Relaxed structures: Fd-3m Si(111) on P213 OsSi(100)

5 cells of Si(111) on 3 of OsSi(100), with [1-21] along [011]; the film is strained by +4.8% and +0.9% in the plane and −1.1% along its normal. The learned potential PET-MAD placed the film on the substrate, for up to three pairs of terminations. DFT then relaxed up to 6 Å on each side of the interface, with the rest of the substrate held and the rest of the film rigid, and the same atoms of each slab alone.

The interface (H5Os60Si140), relaxed in r2SCAN+rVV10:
205
Lattice="4.7442 4.7442 0 -9.4883 4.7442 0 0 0 61.44" pbc="T T F"
Os 0.487 1.967 6.923
Si -1.836 2.826 6.887
Os -4.257 6.711 6.923
Os 0.487 6.711 6.923
Si -6.58 7.57 6.887
Si -1.836 7.57 6.887
Si -4.351 4.318 7.537
Si 0.393 4.318 7.537
Si -4.351 9.062 7.537
Os -6.617 5.223 7.77
Os -1.873 5.223 7.77
Os 2.871 5.223 7.77
Os -2.906 2.956 9.099
Os 1.838 2.956 9.099
Os -2.906 7.7 9.099
Si -0.449 1.938 9.153
Si -5.193 6.682 9.153
Si -0.449 6.682 9.153
Si -7.504 5.181 9.983
Si -2.76 5.181 9.983
Si 1.984 5.181 9.983
Os -5.317 4.16 10.158
Os -0.573 4.16 10.158
Os -5.317 8.905 10.158
Os 0.574 1.776 11.355
Os -4.17 6.52 11.355
Os 0.574 6.52 11.355
Si -1.963 2.781 11.521
Si 2.781 2.781 11.521
Si -1.963 7.525 11.521
Si -4.335 4.335 12.338
Si 0.409 4.335 12.338
Si -4.335 9.079 12.338
Os -6.522 5.338 12.523
Os -1.778 5.338 12.523
Os 2.966 5.338 12.523
Os -2.966 2.966 13.708
Os 1.778 2.966 13.708
Os -2.966 7.71 13.708
Si -0.409 1.963 13.893
Si -5.153 6.707 13.893
Si -0.409 6.707 13.893
Si -7.525 5.153 14.71
Si -2.781 5.153 14.71
Si 1.963 5.153 14.71
Os -5.338 4.15 14.896
Os -0.594 4.15 14.896
Os 4.15 4.15 14.896
Os 0.594 1.778 16.08
Os -4.15 6.522 16.08
Os 0.594 6.522 16.08
Si -1.963 2.781 16.265
Si 2.781 2.781 16.265
Si -1.963 7.525 16.265
Si -4.335 4.335 17.083
Si 0.409 4.335 17.083
Si -4.335 9.079 17.083
Os -6.522 5.338 17.268
Os -1.778 5.338 17.268
Os 2.966 5.338 17.268
Os -2.966 2.966 18.452
Os 1.778 2.966 18.452
Os -2.966 7.71 18.452
Si -0.409 1.963 18.637
Si -5.153 6.707 18.637
Si -0.409 6.707 18.637
Si -7.525 5.153 19.454
Si -2.781 5.153 19.454
Si 1.963 5.153 19.454
Os -5.338 4.15 19.64
Os -0.594 4.15 19.64
Os 4.15 4.15 19.64
Os 0.594 1.778 20.824
Os -4.15 6.522 20.824
Os 0.594 6.522 20.824
Si -1.963 2.781 21.009
Si 2.781 2.781 21.009
Si -1.963 7.525 21.009
Si -4.335 4.335 21.827
Si 0.409 4.335 21.827
Si -4.335 9.079 21.827
Os -6.522 5.338 22.012
Os -1.778 5.338 22.012
Os 2.966 5.338 22.012
Os -2.966 2.966 23.196
Os 1.778 2.966 23.196
Os -2.966 7.71 23.196
Si -0.409 1.963 23.381
Si -5.153 6.707 23.381
Si -0.409 6.707 23.381
Si -7.526 5.152 24.21
Si -2.79 5.164 24.196
Si 1.956 5.152 24.198
Os -5.304 4.141 24.368
Os -0.607 4.177 24.384
Os -5.34 8.885 24.361
Os 0.525 1.783 25.562
Os -4.148 6.536 25.569
Os 0.625 6.534 25.58
Si 2.715 2.829 25.746
Si -1.904 2.73 25.777
Si -1.992 7.605 25.785
Si -4.273 4.336 26.584
Si 0.382 4.314 26.582
Os -6.58 5.377 26.591
Si -4.34 9.057 26.556
Os 2.924 5.208 26.725
Os -1.785 5.394 26.743
Os -2.813 2.803 28.011
Os 1.635 2.804 28.028
Os -3.06 7.734 28.046
Si -0.38 6.715 28.144
Si -5.211 6.65 28.232
Si -0.502 1.778 28.369
Os -5.222 4.264 28.833
Si 1.657 5.223 28.845
Si -7.425 5.274 28.83
Si -3.015 5.287 28.815
Os 3.836 4.171 29.229
Os -0.723 4.425 29.293
Si 2.228 2.802 30.425
Si -2.119 2.776 30.469
Si -3.731 8.596 30.544
Si -1.03 6.483 30.577
Si -4.795 5.123 31.039
Si 2.956 5.272 31.254
Si 0.605 4.273 31.362
Si -6.996 5.553 31.596
Si -3.122 6.675 31.643
Si -4.106 3.033 31.652
Si -0.189 4.031 33.675
Si 3.493 4.978 33.651
Si -6.999 5.874 33.906
Si -3.135 6.83 33.94
Si -4.05 3.011 33.959
Si 0.312 1.817 34.542
Si -5.367 7.516 34.53
Si -6.269 3.695 34.612
Si -2.421 4.63 34.553
Si 1.356 5.564 34.598
Si 0.376 1.8 36.929
Si -6.266 3.697 36.929
Si -2.471 4.646 36.929
Si 1.324 5.595 36.929
Si -5.317 7.493 36.929
Si -1.823 2.446 37.675
Si 1.972 3.395 37.675
Si -8.465 4.344 37.675
Si -4.67 5.293 37.675
Si -0.875 6.242 37.675
Si -1.839 2.432 40.03
Si 1.957 3.381 40.03
Si -8.48 4.33 40.03
Si -4.685 5.279 40.03
Si -0.89 6.228 40.03
Si -4.037 3.079 40.776
Si -0.242 4.028 40.776
Si 3.553 4.976 40.776
Si -6.884 5.925 40.776
Si -3.089 6.874 40.776
Si -4.052 3.065 43.131
Si -0.257 4.014 43.131
Si 3.538 4.963 43.131
Si -6.899 5.911 43.131
Si -3.104 6.86 43.131
Si 0.391 1.814 43.877
Si -6.251 3.711 43.877
Si -2.456 4.66 43.877
Si 1.339 5.609 43.877
Si -5.302 7.507 43.877
Si 0.376 1.8 46.232
Si -6.266 3.697 46.232
Si -2.471 4.646 46.232
Si 1.324 5.595 46.232
Si -5.317 7.493 46.232
Si -1.823 2.446 46.978
Si 1.972 3.395 46.978
Si -8.465 4.344 46.978
Si -4.67 5.293 46.978
Si -0.875 6.242 46.978
Si -1.82 2.46 49.329
Si 1.976 3.409 49.329
Si -8.461 4.358 49.329
Si -4.666 5.307 49.329
Si -0.871 6.256 49.329
Si -4.017 3.111 50.071
Si -0.221 4.06 50.071
Si 3.574 5.009 50.071
Si -6.863 5.957 50.071
Si -3.068 6.906 50.071
Si -4.021 3.118 52.425
Si -0.226 4.067 52.425
Si 3.57 5.016 52.425
Si -6.867 5.965 52.425
Si -3.072 6.913 52.425
Si 0.426 1.872 53.14
Si -6.216 3.77 53.14
Si -2.421 4.719 53.14
Si 1.375 5.668 53.14
Si -5.267 7.565 53.14
H 0.432 1.881 54.636
H -6.21 3.779 54.636
H -2.414 4.728 54.636
H 1.381 5.677 54.636
H -5.261 7.574 54.636

The strained slab of Fd-3m Si(111) alone (H5Si80), relaxed in r2SCAN+rVV10:
85
Lattice="4.7442 4.7442 0 -9.4883 4.7442 0 0 0 38.4" pbc="T T F"
Si -1.962 2.453 7.344
Si 1.833 3.402 7.348
Si -8.604 4.351 7.345
Si -4.809 5.3 7.346
Si -1.014 6.248 7.343
Si -4.158 3.103 7.888
Si -0.363 4.053 7.889
Si 3.433 5.002 7.891
Si -7.005 5.95 7.891
Si -3.209 6.9 7.888
Si -4.127 3.142 10.272
Si -0.331 4.092 10.273
Si 3.464 5.039 10.275
Si -6.973 5.988 10.275
Si -3.176 6.937 10.271
Si 0.318 1.896 11.007
Si -6.324 3.791 11.007
Si -2.529 4.741 11.007
Si 1.266 5.691 11.007
Si -5.373 7.586 11.007
Si 0.313 1.891 13.374
Si -6.329 3.789 13.374
Si -2.533 4.738 13.374
Si 1.262 5.687 13.374
Si -5.38 7.584 13.374
Si -1.886 2.538 14.12
Si 1.91 3.487 14.12
Si -8.528 4.436 14.12
Si -4.732 5.384 14.12
Si -0.937 6.333 14.12
Si -1.901 2.524 16.475
Si 1.895 3.473 16.475
Si -8.543 4.421 16.475
Si -4.747 5.37 16.475
Si -0.952 6.319 16.475
Si -4.1 3.17 17.221
Si -0.304 4.119 17.221
Si 3.491 5.068 17.221
Si -6.946 6.017 17.221
Si -3.151 6.966 17.221
Si -4.115 3.156 19.576
Si -0.319 4.105 19.576
Si 3.476 5.054 19.576
Si -6.961 6.003 19.576
Si -3.166 6.952 19.576
Si 0.328 1.905 20.322
Si -6.314 3.803 20.322
Si -2.518 4.752 20.322
Si 1.277 5.701 20.322
Si -5.365 7.598 20.322
Si 0.313 1.891 22.677
Si -6.329 3.789 22.677
Si -2.533 4.738 22.677
Si 1.262 5.687 22.677
Si -5.38 7.584 22.677
Si -1.886 2.538 23.423
Si 1.91 3.487 23.423
Si -8.528 4.436 23.423
Si -4.732 5.384 23.423
Si -0.937 6.333 23.423
Si -1.882 2.552 25.774
Si 1.913 3.501 25.774
Si -8.524 4.45 25.774
Si -4.728 5.398 25.774
Si -0.933 6.347 25.774
Si -4.079 3.203 26.516
Si -0.284 4.151 26.516
Si 3.512 5.1 26.516
Si -6.925 6.049 26.516
Si -3.13 6.998 26.516
Si -4.083 3.21 28.87
Si -0.288 4.158 28.87
Si 3.507 5.107 28.87
Si -6.93 6.056 28.87
Si -3.134 7.005 28.87
Si 0.363 1.964 29.584
Si -6.278 3.861 29.584
Si -2.483 4.81 29.584
Si 1.312 5.759 29.584
Si -5.329 7.657 29.584
H 0.37 1.973 31.08
H -6.272 3.871 31.08
H -2.477 4.819 31.08
H 1.319 5.768 31.08
H -5.323 7.666 31.08
